Relaxed structures: C2/m Sc2Si2O7(110) on C2/m In2Si2O7(110)

1 cell of Sc2Si2O7(110) on 1 of In2Si2O7(110), with [001] along [001]; the film is strained by +1.7% and +0.5% in the plane and −0.8% along its normal. The learned potential PET-MAD placed the film on the substrate, for up to three pairs of terminations. DFT then relaxed up to 6 Å on each side of the interface, with the rest of the substrate held and the rest of the film rigid, and the same atoms of each slab alone.

The interface (8 In, 56 O, 8 Sc and 16 Si atoms), relaxed in r2SCAN+rVV10:
88
Lattice="4.7041 0 0 -0.7343 5.3919 0 0 0 53.76" pbc="T T F"
O 4.285 2.636 6.909
O 2.646 0.377 7.131
In 0.971 4 7.595
Si 3.389 1.642 7.848
O 2.288 2.641 8.602
O 4.352 1.056 9.03
O 0.311 4.264 9.555
Si 0.17 0.081 10.21
In 1.766 2.989 10.667
O 2.871 4.825 10.996
O 1.066 1.05 11.17
O 3.186 2.233 12.22
O 0.598 3.912 12.227
In 2.501 0.275 12.655
Si 4.108 3.252 13.105
O 3.186 4.385 13.838
O 0.149 2.394 14.247
O 1.817 0.402 14.657
Si 0.894 1.535 15.389
In 2.501 4.512 15.84
O 4.404 0.875 16.268
O 1.817 2.554 16.274
O 2.067 0.02 17.406
O 3.92 3.732 17.4
In 3.236 1.774 17.834
Si 0.138 4.751 18.285
O -0.05 0.493 19.017
O 0.883 3.893 19.427
O 2.551 1.901 19.836
Si 1.629 3.034 20.569
In 3.97 0.619 21.019
O 0.434 2.374 21.448
O 2.551 4.053 21.454
O 2.804 1.519 22.583
O -0.048 5.233 22.577
In 3.968 3.276 23.005
Si 1.607 0.861 23.46
O 0.68 1.994 24.189
O 2.356 0.007 24.605
O 3.268 3.39 25.002
Si 2.354 4.525 25.743
In -0.022 2.11 26.18
O 4.027 0.136 26.633
O 1.139 3.889 26.616
O 1.388 1.319 27.715
O 3.507 3.062 27.724
Sc -0.014 4.756 28.126
Si 2.299 2.374 28.571
O 1.349 3.486 29.304
O 3.064 1.518 29.702
O 4.022 4.916 30.084
Si 3.819 0.641 30.822
Sc 0.692 3.645 31.264
O 0.04 1.678 31.689
O 1.858 5.367 31.667
O 2.085 2.862 32.734
O -0.468 4.564 32.747
Sc 1.43 0.895 33.148
Si 3.011 3.9 33.596
O 2.074 5.02 34.335
O 3.771 3.033 34.723
O 0.765 1.046 35.111
Si -0.172 2.166 35.849
Sc 1.409 5.172 36.297
O 3.308 1.503 36.703
O 0.756 3.203 36.714
O 0.981 0.696 37.787
O 2.799 4.388 37.777
Sc 2.146 2.419 38.193
Si 4.462 0.033 38.642
O 3.524 1.153 39.38
O -0.217 4.558 39.768
O 1.481 2.571 40.156
Si 0.544 3.691 40.894
Sc 2.859 1.304 41.342
O 4.024 3.028 41.748
O 1.472 4.728 41.758
O 4.268 0.521 42.721
O 1.749 2.176 42.899
Sc 2.882 3.967 43.221
Si 0.486 1.484 43.67
O 4.293 2.665 44.365
O 1.051 0.463 44.781
O 2.4 4.299 45.238
Si 1.281 5.301 45.987
Sc 3.643 2.995 46.212
O 2.764 1.208 46.619
O 0.369 4.266 46.853

The slab of C2/m In2Si2O7(110) alone (8 In, 28 O and 8 Si atoms), relaxed in r2SCAN+rVV10:
44
Lattice="4.7041 0 0 -0.7343 5.3919 0 0 0 33.6" pbc="T T F"
O 4.285 2.636 6.87
O 2.646 0.377 7.092
In 0.971 4 7.556
Si 3.389 1.642 7.809
O 2.288 2.641 8.563
O 4.352 1.056 8.991
O 0.311 4.264 9.516
Si 0.17 0.081 10.172
In 1.766 2.989 10.628
O 2.871 4.825 10.957
O 1.066 1.05 11.132
O 3.186 2.233 12.181
O 0.598 3.912 12.188
In 2.501 0.275 12.616
Si 4.108 3.252 13.067
O 3.186 4.385 13.799
O 0.149 2.394 14.209
O 1.817 0.402 14.618
Si 0.894 1.535 15.351
In 2.501 4.512 15.801
O 4.404 0.875 16.23
O 1.817 2.554 16.236
O 2.067 0.02 17.367
O 3.92 3.732 17.361
In 3.236 1.774 17.796
Si 0.138 4.751 18.246
O -0.05 0.493 18.978
O 0.883 3.893 19.388
O 2.551 1.901 19.798
Si 1.629 3.034 20.53
In 3.97 0.619 20.98
O 0.434 2.374 21.409
O 2.551 4.053 21.415
O -0.03 5.237 22.456
O 2.867 1.467 22.635
In 3.978 3.299 22.967
Si 1.601 0.812 23.421
O 0.724 2.018 24.086
O 1.389 5.217 24.591
O 3.457 3.644 25.027
Si 2.352 4.644 25.778
In 0.067 2.29 26.044
O 3.823 0.524 26.489
O 1.457 3.648 26.717

The strained slab of C2/m Sc2Si2O7(110) alone (28 O, 8 Sc and 8 Si atoms), relaxed in r2SCAN+rVV10:
44
Lattice="4.7041 0 0 -0.7343 5.3919 0 0 0 33.6" pbc="T T F"
O 3.176 3.347 7.199
O 1.527 1.01 7.437
Sc -0.093 4.613 7.828
Si 2.269 2.311 8.067
O 1.142 3.309 8.811
O 3.235 1.769 9.275
O 3.961 4.945 9.674
Si 3.795 0.73 10.374
Sc 0.661 3.632 10.826
O 2.534 0.034 11.143
O 0.017 1.684 11.33
O 2.074 2.888 12.275
O -0.475 4.566 12.302
Sc 1.425 0.901 12.703
Si 3.006 3.907 13.151
O 2.068 5.026 13.889
O 3.766 3.04 14.277
O 0.759 1.053 14.665
Si -0.178 2.172 15.403
Sc 1.403 5.178 15.852
O 3.303 1.509 16.258
O 0.751 3.209 16.268
O 0.975 0.702 17.342
O 2.793 4.394 17.331
Sc 2.141 2.426 17.748
Si 4.456 0.04 18.196
O 3.519 1.159 18.934
O -0.222 4.564 19.322
O 1.475 2.578 19.71
Si 0.538 3.697 20.449
Sc 2.853 1.311 20.897
O 4.019 3.034 21.303
O 1.467 4.734 21.313
O 4.262 0.528 22.276
O 1.743 2.183 22.453
Sc 2.877 3.974 22.776
Si 0.481 1.49 23.225
O 4.288 2.671 23.919
O 1.045 0.469 24.335
O 2.394 4.305 24.792
Si 1.276 5.308 25.541
Sc 3.637 3.001 25.766
O 2.759 1.214 26.173
O 0.363 4.273 26.408
